Relaxed point defects in DyZnAsO (R-3m)

Each is one defect in a periodic cell, named by the atoms that it adds and removes. Nearby atoms may have rearranged, and its site needn't be the most stable one. Unless it was free, the lattice is the bulk crystal's, which may come from another functional.

One interstitial H atom (As14Dy14HO14Zn14, charge +1), loosely relaxed in r2SCAN:
57
Lattice="-9.8543 -3.4136 0 -7.8835 6.8273 0 -1.9709 -1.1379 -10.2789" pbc="T T T"
O -3.939 -0.035 -9.468
O -13.771 3.434 -9.464
O -9.893 3.433 -9.468
O -9.882 -3.418 -9.433
O -15.764 0.002 -9.415
O -11.819 0.028 -9.43
O -7.87 -0.016 -9.43
Dy -11.822 -2.273 -8.887
Dy -7.893 -2.277 -8.883
Dy -17.734 1.138 -8.885
Dy -13.794 1.129 -8.883
Dy -9.852 1.131 -8.883
Dy -5.918 1.132 -8.882
Dy -11.832 4.547 -8.875
As -13.781 -1.149 -6.864
As -9.853 -1.147 -6.863
As -5.905 -1.145 -6.867
As -15.768 2.271 -6.861
As -11.82 2.284 -6.865
As -7.881 2.27 -6.865
As -9.859 5.681 -6.884
Zn -9.853 -3.412 -6.017
Zn -11.813 0.012 -6.029
Zn -7.881 -0.003 -6.017
Zn -3.943 0 -6.012
Zn -13.797 3.415 -6.024
Zn -9.842 3.414 -6.014
Zn -5.896 3.407 -6.033
Zn -13.766 -1.149 -4.253
Zn -5.917 -1.137 -4.253
Zn -15.808 2.255 -4.251
Zn -11.834 2.308 -4.258
Zn -7.893 2.274 -4.252
Zn -9.868 5.685 -4.335
Zn -9.851 -1.146 -4.249
As -9.887 -3.42 -3.378
As -11.813 0.039 -3.418
As -7.885 0.005 -3.402
As -3.93 -0.008 -3.379
As -13.837 3.408 -3.412
As -9.856 3.441 -3.379
As -5.891 3.391 -3.416
H -9.854 5.677 -1.937
Dy -7.913 -2.269 -1.371
Dy -13.794 1.139 -1.36
Dy -5.902 1.116 -1.369
Dy -9.838 1.165 -1.369
Dy -1.972 1.32 -1.392
Dy -11.987 4.463 -1.391
Dy -7.721 4.462 -1.39
O -9.861 5.688 -0.958
O -5.951 -1.17 -0.826
O -9.861 -1.09 -0.83
O -15.741 2.253 -0.827
O -11.847 2.261 -0.827
O -7.839 2.256 -0.828
O -3.939 2.3 -0.827

One interstitial H atom (As14Dy14HO14Zn14, atomic moments summing to 0.6 μB), loosely relaxed in r2SCAN:
57
Lattice="-9.8543 -3.4136 0 -7.8835 6.8273 0 -1.9709 -1.1379 -10.2789" pbc="T T T"
O -3.92 -0.03 -9.462
O -13.78 3.44 -9.466
O -9.927 3.461 -9.472
O -9.888 -3.387 -9.423
O -7.879 -0.068 -9.42
O -15.721 0.032 -9.402
O -11.843 0.017 -9.418
Dy -11.832 -2.27 -8.888
Dy -7.901 -2.289 -8.897
Dy -17.734 1.098 -8.901
Dy -13.783 1.137 -8.893
Dy -9.823 1.146 -8.902
Dy -5.973 1.166 -8.897
Dy -11.834 4.562 -8.896
As -13.795 -1.156 -6.87
As -5.921 -1.138 -6.884
As -15.782 2.272 -6.856
As -11.816 2.283 -6.872
As -7.895 2.272 -6.87
As -9.861 5.681 -6.886
As -9.861 -1.145 -6.849
Zn -9.866 -3.414 -6.012
Zn -11.826 0.011 -6.035
Zn -7.887 -0.005 -6.014
Zn -3.958 -0.009 -6.01
Zn -13.797 3.421 -6.03
Zn -9.85 3.422 -6.001
Zn -5.903 3.408 -6.046
Zn -13.762 -1.177 -4.274
Zn -5.93 -1.142 -4.261
Zn -15.81 2.251 -4.252
Zn -11.82 2.303 -4.258
Zn -7.898 2.266 -4.252
Zn -9.889 5.689 -4.329
Zn -9.865 -1.165 -4.236
As -11.831 0.035 -3.42
As -7.892 0.004 -3.413
As -3.951 -0.01 -3.394
As -13.834 3.398 -3.427
As -9.841 3.449 -3.382
As -5.872 3.373 -3.448
As -9.898 -3.454 -3.342
H -9.61 5.736 -1.847
Dy -7.901 -2.245 -1.361
Dy -9.873 1.159 -1.365
Dy -5.9 1.181 -1.354
Dy -1.972 1.315 -1.385
Dy -7.588 4.37 -1.36
Dy -11.966 4.484 -1.408
Dy -13.837 1.116 -1.341
O -9.965 5.695 -0.947
O -5.944 -1.173 -0.834
O -9.859 -1.088 -0.833
O -7.922 2.179 -0.841
O -11.844 2.275 -0.835
O -3.892 2.266 -0.832
O -15.706 2.358 -0.838

One interstitial H atom (As32Dy32HO32Zn32, charge -1), relaxed in r2SCAN:
129
Lattice="7.8835 -4.5515 -10.2789 0 9.103 -10.2789 7.8835 4.5515 10.2789" pbc="T T T"
As 7.881 4.549 -17.131
Zn 7.895 2.268 -16.295
Zn 5.917 5.687 -16.28
Zn 9.866 5.686 -16.295
Zn 7.884 4.55 -14.512
As 7.878 2.278 -13.67
As 5.91 5.694 -13.667
As 9.85 5.697 -13.669
Dy 7.878 -0.009 -11.655
Dy 11.826 6.828 -11.655
Dy 5.913 3.444 -11.627
Dy 9.863 3.403 -11.638
Dy 3.976 6.802 -11.627
Dy 7.851 6.802 -11.629
O 7.877 -2.28 -11.111
O 5.914 1.095 -11.124
O 9.852 1.127 -11.106
O 3.889 4.521 -11.128
O 7.936 4.52 -11.129
O 11.833 4.558 -11.107
O 1.935 7.986 -11.125
O 5.914 8.025 -11.129
O 9.892 7.985 -11.124
O 13.797 7.973 -11.111
H 5.914 5.691 -9.939
O 7.893 -0.014 -9.437
O 5.913 3.272 -9.43
O 9.87 3.405 -9.432
O 11.842 6.827 -9.437
O 3.821 6.899 -9.43
O 8.008 6.897 -9.431
Dy 7.887 -2.269 -8.893
Dy 5.914 1.102 -8.899
Dy 9.852 1.156 -8.892
Dy 4.063 4.625 -8.931
Dy 7.766 4.625 -8.932
Dy 11.813 4.553 -8.892
Dy 5.913 7.832 -8.933
Dy 1.939 7.99 -8.9
Dy 9.889 7.989 -8.9
Dy 13.797 7.967 -8.893
As 5.915 -1.152 -6.851
As 9.859 -1.143 -6.865
As 3.945 2.28 -6.872
As 7.887 2.281 -6.87
As 11.83 2.27 -6.87
As 1.98 5.68 -6.873
As 9.85 5.679 -6.87
As 13.801 5.686 -6.866
As 3.951 9.096 -6.87
As 7.882 9.096 -6.872
As 11.837 9.101 -6.852
As 5.916 5.684 -6.81
Zn 3.944 0.01 -6.016
Zn 7.889 0.009 -6.017
Zn 11.829 -0.001 -6.02
Zn 1.975 3.413 -6.027
Zn 5.916 3.398 -6.01
Zn 9.856 3.413 -6.027
Zn 13.798 3.413 -6.022
Zn 3.931 6.834 -6.011
Zn 7.9 6.835 -6.01
Zn 11.821 6.819 -6.016
Zn 5.916 10.239 -6.028
Zn 9.85 10.237 -6.016
Zn 3.939 2.271 -4.251
Zn 7.884 2.272 -4.251
Zn 11.823 2.276 -4.251
Zn 1.966 5.69 -4.252
Zn 9.857 5.69 -4.251
Zn 3.937 9.107 -4.251
Zn 7.886 9.106 -4.252
Zn 5.911 -1.135 -4.233
Zn 9.852 -1.138 -4.243
Zn 5.911 5.689 -4.226
Zn 13.794 5.691 -4.243
Zn 11.822 9.101 -4.232
As 3.938 -0.001 -3.391
As 7.883 0.001 -3.39
As 11.826 0.004 -3.405
As 1.968 3.417 -3.398
As 5.911 3.413 -3.391
As 9.853 3.417 -3.398
As 13.795 3.416 -3.406
As 3.936 6.834 -3.39
As 7.885 6.832 -3.39
As 11.826 6.831 -3.39
As 5.911 10.245 -3.398
As 9.856 10.248 -3.391
Dy 1.966 1.128 -1.377
Dy 5.914 1.143 -1.359
Dy 9.861 1.128 -1.377
Dy 13.797 1.132 -1.37
Dy 3.939 4.544 -1.367
Dy 7.887 4.544 -1.367
Dy 11.832 4.543 -1.376
Dy 5.912 7.963 -1.367
Dy 9.846 7.955 -1.358
Dy 7.885 11.379 -1.377
O 3.933 2.278 -0.828
O 7.894 2.278 -0.828
O 11.834 2.271 -0.833
O 5.914 5.689 -0.831
O 9.858 5.679 -0.828
O 7.877 9.109 -0.828
O 13.797 1.138 0.848
O 1.965 1.151 0.841
O 5.914 1.153 0.847
O 9.862 1.151 0.841
O 11.818 4.538 0.842
O 3.945 4.553 0.846
O 7.882 4.553 0.846
O 5.913 7.962 0.846
O 9.842 7.957 0.847
O 7.869 11.378 0.841
Dy 3.953 2.271 1.386
Dy 7.875 2.271 1.386
Dy 11.824 2.282 1.385
Dy 5.913 5.694 1.382
Dy 9.858 5.708 1.387
Dy 7.898 9.104 1.386
As 5.916 3.411 3.411
As 9.861 3.409 3.414
As 7.885 6.822 3.411
Zn 7.888 4.55 4.257
Zn 5.912 3.412 6.028
Zn 9.854 3.413 6.036
Zn 7.883 6.827 6.028
As 7.88 4.557 6.874
